Relaxed structures: F-43m AlSb(110) on I-42d CuInS2(110)

3 cells of AlSb(110) on 2 of CuInS2(110), with [1-1-2] along [1-10]; the film is strained by +4.0% and +3.0% in the plane and −1.9% along its normal. The learned potential PET-MAD placed the film on the substrate, for up to three pairs of terminations. DFT then relaxed up to 6 Å on each side of the interface, with the rest of the substrate held and the rest of the film rigid, and the same atoms of each slab alone.

The interface (33 Al, 24 Cu, 24 In, 48 S and 33 Sb atoms), relaxed in r2SCAN+rVV10:
162
Lattice="4.4591 6.3681 0 -9.0945 6.3681 0 0 0 60.48" pbc="T T F"
S 1.046 3.769 7.676
S -1.272 10.137 7.676
S -1.075 0.843 7.8
S -3.393 7.211 7.8
In -5.427 5.997 8.408
In 1.35 5.997 8.408
Cu -0.854 2.984 8.476
Cu -3.172 9.352 8.476
Cu -4.719 3.312 9.658
Cu 2.058 3.312 9.658
S -2.435 3.916 9.745
S -4.753 10.284 9.745
In -9.027 6.399 9.825
In -2.251 6.399 9.825
S -6.765 7.344 9.965
S 0.012 7.344 9.965
S -5.639 4.064 11.65
S 1.138 4.064 11.65
In -1.183 3.179 11.76
Cu -5.688 6.367 11.759
Cu 1.089 6.367 11.759
In -3.501 9.547 11.76
S -3.504 7.072 11.885
S 3.273 7.072 11.885
S -6.908 7.072 13.596
S -0.131 7.072 13.596
Cu 0 0 13.709
In -4.547 3.184 13.709
In 2.229 3.184 13.709
Cu -2.318 6.368 13.709
S -2.231 4.072 13.822
S -4.549 10.441 13.822
S -1.072 0.888 15.54
S -3.39 7.256 15.54
Cu -1.159 3.184 15.653
In -5.706 6.368 15.653
In 1.071 6.368 15.653
Cu -3.477 9.552 15.653
S 1.028 3.888 15.765
S -1.29 10.256 15.765
S -2.36 3.888 17.483
S -4.678 10.256 17.483
In 0 0 17.596
Cu -4.547 3.184 17.596
Cu 2.23 3.184 17.596
In -2.318 6.368 17.596
S -6.778 7.256 17.709
S -0.001 7.257 17.709
S -5.619 4.072 19.427
S 1.157 4.073 19.427
In -1.159 3.184 19.54
Cu -5.706 6.368 19.54
Cu 1.071 6.368 19.54
In -3.477 9.552 19.54
S -3.519 7.072 19.652
S 3.257 7.072 19.652
S -6.908 7.072 21.37
S -0.131 7.072 21.37
Cu 0 0 21.483
In -4.547 3.184 21.483
In 2.23 3.184 21.483
Cu -2.318 6.368 21.483
S -2.231 4.072 21.596
S -4.549 10.441 21.596
S -1.072 0.888 23.314
S -3.39 7.256 23.314
Cu -1.159 3.184 23.427
In -5.706 6.368 23.427
In 1.071 6.368 23.427
Cu -3.477 9.552 23.427
S 1.028 3.888 23.539
S -1.29 10.256 23.539
S -2.4 3.825 25.209
S -4.66 10.194 25.24
In -2.308 6.301 25.331
Cu -6.837 9.524 25.336
Cu -0.138 9.528 25.405
In -4.673 12.657 25.386
S -6.829 7.243 25.49
S -0.014 7.239 25.516
In -1.018 3.012 27.099
S 1.202 4.095 27.14
S -5.66 4.112 27.205
In -3.478 9.489 27.312
Cu -5.833 6.396 27.391
S -3.592 7.001 27.351
Cu 0.942 6.372 27.468
S 3.245 6.934 27.513
Cu -2.015 6.101 28.67
S -1.977 3.896 29.131
In -4.458 3.482 29.302
S -6.952 7.159 29.27
S -0.236 7.324 29.298
In 2.055 3.327 29.358
S -4.582 10.221 29.357
Cu -4.704 12.562 29.481
Al -1.323 6.259 31.112
Al 2.827 6.667 31.296
Al -6.299 6.595 31.395
Sb 0.887 4.782 31.487
Sb -4.017 5.205 31.474
Sb -4.087 11.758 32.097
Sb -1.526 8.005 33.265
Al -3.801 9.503 33.406
Sb -1.623 1.877 33.458
Al -3.885 3.375 33.461
Sb -6.115 8.18 33.517
Al 0.711 3.251 33.599
Al -1.577 6.498 35.528
Al 2.928 6.51 35.527
Sb -3.885 11.293 35.508
Sb -3.841 4.956 35.603
Sb 0.679 4.973 35.618
Al -6.099 6.468 35.579
Sb -1.541 1.754 37.698
Al -3.81 3.301 37.697
Al 0.708 3.301 37.697
Sb -6.118 8.122 37.698
Sb -1.6 8.122 37.698
Al -3.869 9.669 37.697
Sb -3.83 4.938 39.836
Sb 0.688 4.938 39.836
Al -6.098 6.485 39.835
Al -1.58 6.485 39.835
Al 2.937 6.485 39.835
Sb -3.888 11.306 39.836
Sb -1.541 1.754 41.974
Al -3.81 3.301 41.972
Al 0.708 3.301 41.972
Sb -6.118 8.122 41.974
Sb -1.6 8.122 41.974
Al -3.869 9.669 41.972
Sb -3.83 4.938 44.112
Sb 0.688 4.938 44.112
Al -6.098 6.485 44.11
Al -1.58 6.485 44.11
Al 2.937 6.485 44.11
Sb -3.888 11.306 44.112
Sb -1.541 1.754 46.249
Al -3.81 3.301 46.248
Al 0.708 3.301 46.248
Sb -6.118 8.122 46.249
Sb -1.6 8.122 46.249
Al -3.869 9.669 46.248
Sb -3.827 4.919 48.39
Sb 0.691 4.919 48.39
Al -6.093 6.474 48.382
Al -1.575 6.474 48.382
Al 2.942 6.474 48.382
Sb -3.886 11.287 48.39
Sb -1.535 1.794 50.505
Sb -6.111 8.162 50.505
Sb -1.594 8.162 50.505
Al -3.801 3.331 50.586
Al 0.716 3.331 50.586
Al -3.86 9.699 50.586
Al -6.089 6.034 52.076
Al -1.571 6.034 52.076
Al 2.947 6.034 52.076
Sb -3.826 4.796 52.828
Sb 0.692 4.796 52.828
Sb -3.885 11.164 52.828

The strained slab of F-43m AlSb(110) alone (33 Al and 33 Sb atoms), relaxed in r2SCAN+rVV10:
66
Lattice="4.4591 6.3681 0 -9.0945 6.3681 0 0 0 35.84" pbc="T T F"
Sb -3.828 4.679 7.055
Sb 0.69 4.68 7.054
Sb -3.886 11.047 7.054
Al -6.091 5.922 7.808
Al -1.573 5.922 7.808
Al 2.946 5.922 7.808
Al -3.799 3.222 9.308
Al 0.719 3.222 9.307
Al -3.858 9.591 9.307
Sb -1.533 1.683 9.384
Sb -6.11 8.051 9.384
Sb -1.592 8.052 9.384
Sb -3.822 4.803 11.497
Sb 0.696 4.803 11.497
Al -6.087 6.367 11.514
Al -1.569 6.367 11.514
Al 2.949 6.367 11.514
Sb -3.881 11.171 11.497
Sb -1.535 1.634 13.645
Al -3.804 3.181 13.644
Al 0.714 3.181 13.644
Sb -6.112 8.002 13.645
Sb -1.594 8.002 13.645
Al -3.863 9.549 13.644
Sb -3.824 4.818 15.783
Sb 0.694 4.818 15.783
Al -6.092 6.365 15.782
Al -1.574 6.365 15.782
Al 2.943 6.365 15.782
Sb -3.882 11.186 15.783
Sb -1.535 1.634 17.921
Al -3.804 3.181 17.919
Al 0.714 3.181 17.919
Sb -6.112 8.002 17.921
Sb -1.594 8.002 17.921
Al -3.863 9.549 17.919
Sb -3.824 4.818 20.058
Sb 0.694 4.818 20.058
Al -6.092 6.365 20.057
Al -1.574 6.365 20.057
Al 2.943 6.365 20.057
Sb -3.882 11.186 20.058
Sb -1.535 1.634 22.196
Al -3.804 3.181 22.195
Al 0.714 3.181 22.195
Sb -6.112 8.002 22.196
Sb -1.594 8.002 22.196
Al -3.863 9.549 22.195
Sb -3.821 4.799 24.337
Sb 0.697 4.799 24.337
Al -6.087 6.355 24.328
Al -1.569 6.355 24.328
Al 2.948 6.355 24.328
Sb -3.88 11.167 24.337
Sb -1.529 1.674 26.452
Al -3.795 3.211 26.533
Al 0.722 3.211 26.533
Sb -6.105 8.042 26.452
Sb -1.588 8.042 26.452
Al -3.854 9.579 26.533
Al -6.083 5.914 28.023
Al -1.565 5.914 28.023
Al 2.953 5.914 28.023
Sb -3.82 4.676 28.775
Sb 0.698 4.677 28.775
Sb -3.879 11.045 28.775
